Relaxed structures from a DFT study of C2H4 adsorbed on amorphous Si3N4 with 4.3 NH2 and 4.3 NH per nm²

They can include metastable forms and reference structures, such as a clean host or a free molecule. Learned potentials proposed many of the starting structures, and made any amorphous part.

A slab (C2H32N46Si31), relaxed in r2SCAN+rVV10 with the first 39 atoms held:
111
Lattice="10.7284 0 0 0.5929 10.8538 0 0 0 30" pbc="T T F"
H 2.188 4.547 5
H 5.754 2.33 5.18
H 10.494 4.261 5.169
H 3.997 7.335 5.398
H 6.981 8.052 5.417
H 3.483 2.948 5.589
H 6.258 10.457 5.727
H 5.228 4.859 5.786
Si 1.007 4.577 5.898
H 1.956 8.568 6.009
H 10.335 1.802 6.179
N 3.734 6.919 6.282
Si 5.192 1.868 6.478
N 3.711 2.662 6.536
N 8.811 6.255 6.483
H 2.967 10.382 6.474
N 5.474 0.144 6.553
H 8.732 0.884 6.606
H 11.187 8.916 6.608
N 0.959 6.191 6.706
Si 7.428 7.49 6.714
N 8.138 0.096 6.828
Si 4.791 5.75 6.882
Si 2.231 7.385 6.867
N 10.335 8.554 7.019
N 1.193 3.546 7.276
Si 10.277 6.88 7.401
N 3.258 10.443 7.433
Si 10.619 2.415 7.501
N 6.178 6.616 7.522
Si 6.697 0.455 7.707
N 6.376 2.136 7.84
Si 2.889 3.427 7.774
Si 9.291 9.658 7.783
Si 8.696 4.95 7.914
N 7.897 8.588 7.904
N 9.094 3.269 7.985
N 3.942 4.813 8.137
N 2.371 7.853 8.543
Si 2.261 0.795 8.616
N 0.539 1.14 8.565
Si 3.485 9.261 8.63
Si 7.497 3.029 8.838
N 9.802 5.96 8.787
N 7.274 4.74 8.891
N 3.078 2.261 8.995
N 4.979 8.626 9.001
Si 6.638 8.916 9.04
Si 6.426 6.2 9.217
N 7.1 10.53 9.34
N 9.644 10.524 9.315
Si 3.917 5.1 9.822
N 3.425 10.559 9.808
Si 10.523 0.271 9.9
Si 1.962 7.068 10.1
N 7.041 7.59 10.1
N 5.013 6.284 10.249
N 2.291 5.346 10.265
Si 10.036 5.742 10.449
N 7.787 2.459 10.46
Si 8.421 10.343 10.506
Si 3.65 2.448 10.62
N 4.631 3.793 10.597
Si 4.7 7.944 10.617
N 0.964 9.684 10.609
N 10.529 4.114 10.833
N 11.107 7.055 10.756
N 3.032 7.993 11.141
N 4.737 1.27 11.238
N 10.474 1.354 11.278
Si 9.432 2.776 11.281
Si 4.375 10.707 11.263
Si 1.468 4.262 11.396
Si 10.636 8.576 11.416
N 8.959 8.87 11.374
Si 6.443 1.777 11.539
H 5.074 4.037 11.475
N 8.719 6.021 11.508
Si 7.922 7.513 11.546
N 2.221 2.692 11.576
N 5.262 9.279 11.586
Si 2.144 9.368 11.836
N 7.374 0.39 11.896
Si 1.267 1.4 12.233
H 8.601 5.335 12.246
N 2.941 10.832 12.318
H 5.742 9.11 12.463
H 7.787 10.652 12.696
N 6.197 2.836 12.859
N 9.004 3.21 12.912
N 0.86 8.809 12.871
N 1.617 4.974 12.956
N 7.062 7.658 13.046
H 1.297 5.924 13.075
H 6.895 3.486 13.182
H 8.585 2.453 13.443
H 5.325 2.847 13.361
H 9.845 3.476 13.414
H 6.493 6.879 13.351
H 0.966 8.138 13.617
H 1.371 4.394 13.746
N 0.794 1.844 13.837
H 7.618 7.991 13.823
H 9.702 10.495 13.862
H 10.698 1.373 14.188
H 1.539 1.71 14.511
H 7.223 1.039 14.683
C 9.465 10.591 14.917
C 7.865 0.482 15.36
H 10.106 10.041 15.599
H 7.645 0.567 16.418

A slab (C2H32N46Si31), relaxed in r2SCAN+rVV10 with the first 39 atoms held:
111
Lattice="10.7284 0 0 0.5929 10.8538 0 0 0 30" pbc="T T F"
H 2.188 4.547 5
H 5.754 2.33 5.18
H 10.494 4.261 5.169
H 3.997 7.335 5.398
H 6.981 8.052 5.417
H 3.483 2.948 5.589
H 6.258 10.457 5.727
H 5.228 4.859 5.786
Si 1.007 4.577 5.898
H 1.956 8.568 6.009
H 10.335 1.802 6.179
N 3.734 6.919 6.282
Si 5.192 1.868 6.478
N 3.711 2.662 6.536
N 8.811 6.255 6.483
H 2.967 10.382 6.474
N 5.474 0.144 6.553
H 8.732 0.884 6.606
H 11.187 8.916 6.608
N 0.959 6.191 6.706
Si 7.428 7.49 6.714
N 8.138 0.096 6.828
Si 4.791 5.75 6.882
Si 2.231 7.385 6.867
N 10.335 8.554 7.019
N 1.193 3.546 7.276
Si 10.277 6.88 7.401
N 3.258 10.443 7.433
Si 10.619 2.415 7.501
N 6.178 6.616 7.522
Si 6.697 0.455 7.707
N 6.376 2.136 7.84
Si 2.889 3.427 7.774
Si 9.291 9.658 7.783
Si 8.696 4.95 7.914
N 7.897 8.588 7.904
N 9.094 3.269 7.985
N 3.942 4.813 8.137
N 2.371 7.853 8.543
Si 2.263 0.795 8.617
N 0.541 1.139 8.561
Si 3.485 9.26 8.629
Si 7.495 3.03 8.838
N 9.801 5.963 8.787
N 7.274 4.741 8.893
N 3.077 2.263 8.999
N 4.979 8.625 8.998
Si 6.637 8.918 9.039
Si 6.423 6.2 9.217
N 7.102 10.531 9.343
N 9.646 10.525 9.312
Si 3.917 5.097 9.822
N 3.428 10.559 9.808
Si 10.525 0.27 9.896
Si 1.965 7.068 10.1
N 7.028 7.593 10.105
N 5.01 6.282 10.246
N 2.292 5.345 10.267
Si 10.037 5.743 10.447
N 7.785 2.459 10.458
Si 8.427 10.338 10.506
Si 3.653 2.448 10.624
N 4.633 3.793 10.601
Si 4.706 7.943 10.616
N 0.966 9.683 10.607
N 10.526 4.109 10.816
N 11.112 7.052 10.759
N 3.034 7.995 11.138
N 4.741 1.268 11.241
N 10.479 1.357 11.269
Si 9.432 2.775 11.272
Si 4.378 10.705 11.265
Si 1.459 4.26 11.388
Si 10.64 8.576 11.417
N 8.966 8.862 11.36
Si 6.45 1.771 11.543
H 5.08 4.037 11.477
N 8.729 6.026 11.513
Si 7.923 7.513 11.544
N 2.224 2.698 11.587
N 5.254 9.275 11.595
Si 2.146 9.37 11.834
N 7.384 0.384 11.895
Si 1.267 1.399 12.227
H 8.578 5.321 12.227
N 2.942 10.834 12.316
H 5.807 9.131 12.434
H 7.858 10.669 12.72
N 6.199 2.831 12.859
N 9.003 3.215 12.9
N 0.861 8.815 12.872
N 1.569 4.976 12.951
N 7.061 7.673 13.039
H 1.178 5.901 13.068
H 6.874 3.508 13.175
H 6.362 6.976 13.277
H 8.535 2.477 13.416
H 5.341 2.803 13.382
H 9.848 3.441 13.417
H 0.965 8.153 13.628
H 1.338 4.382 13.736
H 3.449 7.084 13.703
N 0.778 1.822 13.835
H 7.661 7.812 13.841
H 4.013 4.755 14.014
H 10.712 1.284 14.161
H 1.526 1.696 14.507
C 4.169 6.791 14.46
C 4.493 5.514 14.621
H 4.618 7.58 15.054
H 5.221 5.196 15.361

A slab (C2H32N46Si31), relaxed in r2SCAN+rVV10 with the first 39 atoms held:
111
Lattice="10.7284 0 0 0.5929 10.8538 0 0 0 30" pbc="T T F"
H 2.188 4.547 5
H 5.754 2.33 5.18
H 10.494 4.261 5.169
H 3.997 7.335 5.398
H 6.981 8.052 5.417
H 3.483 2.948 5.589
H 6.258 10.457 5.727
H 5.228 4.859 5.786
Si 1.007 4.577 5.898
H 1.956 8.568 6.009
H 10.335 1.802 6.179
N 3.734 6.919 6.282
Si 5.192 1.868 6.478
N 3.711 2.662 6.536
N 8.811 6.255 6.483
H 2.967 10.382 6.474
N 5.474 0.144 6.553
H 8.732 0.884 6.606
H 11.187 8.916 6.608
N 0.959 6.191 6.706
Si 7.428 7.49 6.714
N 8.138 0.096 6.828
Si 4.791 5.75 6.882
Si 2.231 7.385 6.867
N 10.335 8.554 7.019
N 1.193 3.546 7.276
Si 10.277 6.88 7.401
N 3.258 10.443 7.433
Si 10.619 2.415 7.501
N 6.178 6.616 7.522
Si 6.697 0.455 7.707
N 6.376 2.136 7.84
Si 2.889 3.427 7.774
Si 9.291 9.658 7.783
Si 8.696 4.95 7.914
N 7.897 8.588 7.904
N 9.094 3.269 7.985
N 3.942 4.813 8.137
N 2.371 7.853 8.543
Si 2.263 0.795 8.616
N 0.541 1.139 8.561
Si 3.486 9.26 8.629
Si 7.495 3.03 8.838
N 9.8 5.963 8.786
N 7.274 4.741 8.893
N 3.077 2.263 9
N 4.979 8.625 8.998
Si 6.638 8.918 9.039
Si 6.423 6.2 9.217
N 7.102 10.531 9.343
N 9.646 10.525 9.311
Si 3.917 5.096 9.822
N 3.428 10.559 9.808
Si 10.526 0.269 9.895
Si 1.965 7.067 10.1
N 7.028 7.593 10.105
N 5.011 6.282 10.246
N 2.292 5.344 10.267
Si 10.037 5.743 10.447
N 7.785 2.458 10.458
Si 8.427 10.338 10.506
Si 3.654 2.448 10.625
N 4.633 3.793 10.601
Si 4.706 7.943 10.616
N 0.966 9.683 10.606
N 10.525 4.109 10.814
N 11.112 7.052 10.759
N 3.035 7.995 11.138
N 4.741 1.267 11.241
N 10.48 1.357 11.268
Si 9.432 2.774 11.271
Si 4.378 10.705 11.264
Si 1.458 4.26 11.388
Si 10.64 8.576 11.416
N 8.966 8.862 11.359
Si 6.45 1.77 11.542
H 5.082 4.036 11.477
N 8.731 6.028 11.515
Si 7.923 7.513 11.544
N 2.225 2.699 11.588
N 5.255 9.275 11.594
Si 2.146 9.37 11.833
N 7.385 0.384 11.895
Si 1.267 1.398 12.227
H 8.575 5.32 12.225
N 2.943 10.834 12.315
H 5.808 9.132 12.433
H 7.858 10.668 12.72
N 6.199 2.832 12.856
N 9.003 3.213 12.899
N 0.861 8.815 12.871
N 1.561 4.975 12.952
N 7.06 7.675 13.038
H 1.158 5.894 13.07
H 6.878 3.504 13.176
H 6.356 6.982 13.271
H 8.538 2.474 13.415
H 5.346 2.797 13.386
H 9.848 3.442 13.415
H 0.964 8.154 13.627
H 1.338 4.376 13.736
H 3.417 7.081 13.737
N 0.778 1.82 13.835
H 7.661 7.805 13.843
H 4.022 4.753 13.946
H 10.711 1.283 14.16
H 1.526 1.692 14.507
C 4.168 6.774 14.458
C 4.514 5.497 14.563
H 4.627 7.548 15.062
H 5.272 5.162 15.264

A slab (C2H32N46Si31), relaxed in r2SCAN+rVV10 with the first 39 atoms held:
111
Lattice="10.7284 0 0 0.5929 10.8538 0 0 0 30" pbc="T T F"
H 2.188 4.547 5
H 5.754 2.33 5.18
H 10.494 4.261 5.169
H 3.997 7.335 5.398
H 6.981 8.052 5.417
H 3.483 2.948 5.589
H 6.258 10.457 5.727
H 5.228 4.859 5.786
Si 1.007 4.577 5.898
H 1.956 8.568 6.009
H 10.335 1.802 6.179
N 3.734 6.919 6.282
Si 5.192 1.868 6.478
N 3.711 2.662 6.536
N 8.811 6.255 6.483
H 2.967 10.382 6.474
N 5.474 0.144 6.553
H 8.732 0.884 6.606
H 11.187 8.916 6.608
N 0.959 6.191 6.706
Si 7.428 7.49 6.714
N 8.138 0.096 6.828
Si 4.791 5.75 6.882
Si 2.231 7.385 6.867
N 10.335 8.554 7.019
N 1.193 3.546 7.276
Si 10.277 6.88 7.401
N 3.258 10.443 7.433
Si 10.619 2.415 7.501
N 6.178 6.616 7.522
Si 6.697 0.455 7.707
N 6.376 2.136 7.84
Si 2.889 3.427 7.774
Si 9.291 9.658 7.783
Si 8.696 4.95 7.914
N 7.897 8.588 7.904
N 9.094 3.269 7.985
N 3.942 4.813 8.137
N 2.371 7.853 8.543
Si 2.264 0.795 8.616
N 0.542 1.14 8.561
Si 3.485 9.26 8.629
Si 7.495 3.029 8.838
N 9.799 5.965 8.788
N 7.275 4.742 8.894
N 3.079 2.262 8.997
N 4.98 8.625 8.991
Si 6.637 8.921 9.036
Si 6.422 6.2 9.217
N 7.103 10.532 9.343
N 9.647 10.527 9.309
Si 3.917 5.094 9.822
N 3.429 10.559 9.807
Si 10.527 0.268 9.895
Si 1.968 7.067 10.1
N 7.018 7.599 10.112
N 5.01 6.28 10.247
N 2.293 5.343 10.272
Si 10.037 5.744 10.449
N 7.785 2.457 10.458
Si 8.43 10.34 10.504
Si 3.652 2.446 10.623
N 4.632 3.79 10.599
Si 4.713 7.945 10.611
N 0.969 9.683 10.605
N 10.523 4.11 10.815
N 0.386 7.051 10.759
N 3.041 7.995 11.135
N 4.741 1.267 11.242
N 10.477 1.354 11.268
Si 9.431 2.773 11.271
Si 4.377 10.705 11.264
Si 1.457 4.255 11.39
Si 10.645 8.575 11.416
N 8.972 8.863 11.35
Si 6.449 1.771 11.544
H 5.085 4.026 11.475
N 8.729 6.032 11.516
Si 7.925 7.519 11.545
N 2.219 2.691 11.58
N 5.249 9.276 11.598
Si 2.148 9.366 11.834
N 7.382 0.383 11.895
Si 1.265 1.394 12.226
H 8.571 5.326 12.226
N 2.943 10.831 12.316
H 5.867 9.157 12.394
H 7.862 10.668 12.722
N 6.196 2.844 12.85
N 9.004 3.21 12.901
N 0.864 8.81 12.871
N 1.567 4.95 12.96
N 7.077 7.715 13.042
H 1.215 5.885 13.103
H 6.894 3.489 13.184
H 3.841 6.449 13.284
H 6.316 7.099 13.3
H 8.558 2.463 13.421
H 5.349 2.805 13.39
H 9.847 3.457 13.411
H 0.989 8.14 13.616
H 1.353 4.346 13.742
N 0.778 1.811 13.836
H 7.678 7.841 13.846
H 10.705 1.28 14.156
H 3.998 8.735 14.202
C 3.967 6.631 14.346
H 1.524 1.667 14.506
C 4.033 7.86 14.844
H 3.997 5.755 14.985
H 4.123 8.039 15.909

A slab (C2H32N46Si31), relaxed in r2SCAN+rVV10 with the first 39 atoms held:
111
Lattice="10.7284 0 0 0.5929 10.8538 0 0 0 30" pbc="T T F"
H 2.188 4.547 5
H 5.754 2.33 5.18
H 10.494 4.261 5.169
H 3.997 7.335 5.398
H 6.981 8.052 5.417
H 3.483 2.948 5.589
H 6.258 10.457 5.727
H 5.228 4.859 5.786
Si 1.007 4.577 5.898
H 1.956 8.568 6.009
H 10.335 1.802 6.179
N 3.734 6.919 6.282
Si 5.192 1.868 6.478
N 3.711 2.662 6.536
N 8.811 6.255 6.483
H 2.967 10.382 6.474
N 5.474 0.144 6.553
H 8.732 0.884 6.606
H 11.187 8.916 6.608
N 0.959 6.191 6.706
Si 7.428 7.49 6.714
N 8.138 0.096 6.828
Si 4.791 5.75 6.882
Si 2.231 7.385 6.867
N 10.335 8.554 7.019
N 1.193 3.546 7.276
Si 10.277 6.88 7.401
N 3.258 10.443 7.433
Si 10.619 2.415 7.501
N 6.178 6.616 7.522
Si 6.697 0.455 7.707
N 6.376 2.136 7.84
Si 2.889 3.427 7.774
Si 9.291 9.658 7.783
Si 8.696 4.95 7.914
N 7.897 8.588 7.904
N 9.094 3.269 7.985
N 3.942 4.813 8.137
N 2.371 7.853 8.543
Si 2.255 0.794 8.606
N 0.535 1.148 8.563
Si 3.506 9.253 8.659
Si 7.49 3.039 8.838
N 9.802 5.968 8.788
N 7.277 4.753 8.892
N 3.065 2.267 8.997
Si 6.613 8.922 9.04
N 4.98 8.624 9.077
Si 6.406 6.209 9.212
N 7.105 10.535 9.344
N 9.648 10.533 9.302
Si 3.919 5.094 9.803
N 3.399 10.577 9.81
Si 10.521 0.283 9.893
Si 2.009 7.102 10.112
N 4.999 6.27 10.173
N 6.967 7.623 10.179
N 2.312 5.369 10.285
Si 10.065 5.763 10.443
N 7.777 2.484 10.469
Si 8.432 10.319 10.485
Si 3.642 2.458 10.613
N 4.631 3.792 10.595
N 0.959 9.704 10.608
N 10.544 4.134 10.842
N 0.415 7.065 10.764
Si 4.81 7.885 10.829
N 4.728 1.284 11.223
N 3.054 8.056 11.152
N 10.457 1.374 11.272
Si 9.428 2.803 11.269
N 8.986 8.861 11.337
Si 4.343 10.735 11.258
Si 1.482 4.287 11.397
Si 10.656 8.582 11.411
Si 6.43 1.762 11.524
H 5.08 4.027 11.471
N 8.752 6.031 11.506
N 2.221 2.718 11.587
Si 7.949 7.518 11.57
N 5.242 9.371 11.701
Si 2.139 9.399 11.833
N 7.276 0.306 11.861
H 6.192 9.636 11.932
Si 1.252 1.427 12.223
H 8.626 5.321 12.22
N 2.321 0.017 12.317
H 4.097 6.256 12.712
N 4.838 6.958 12.744
H 7.623 0.042 12.77
H 6.338 5.526 12.803
N 6.211 2.786 12.876
N 9.004 3.241 12.906
N 0.851 8.842 12.878
N 1.651 5.024 12.96
H 1.228 5.939 13.05
H 6.895 3.446 13.206
C 7.157 7.479 13.272
H 4.486 7.729 13.304
H 8.531 2.508 13.423
H 5.37 2.725 13.424
H 9.861 3.433 13.417
C 6.06 6.425 13.361
H 0.964 8.165 13.619
H 6.783 8.439 13.633
H 1.384 4.437 13.741
N 0.771 1.878 13.831
H 7.986 7.2 13.933
H 10.742 1.308 14.189
H 5.865 6.118 14.395
H 1.543 1.788 14.482
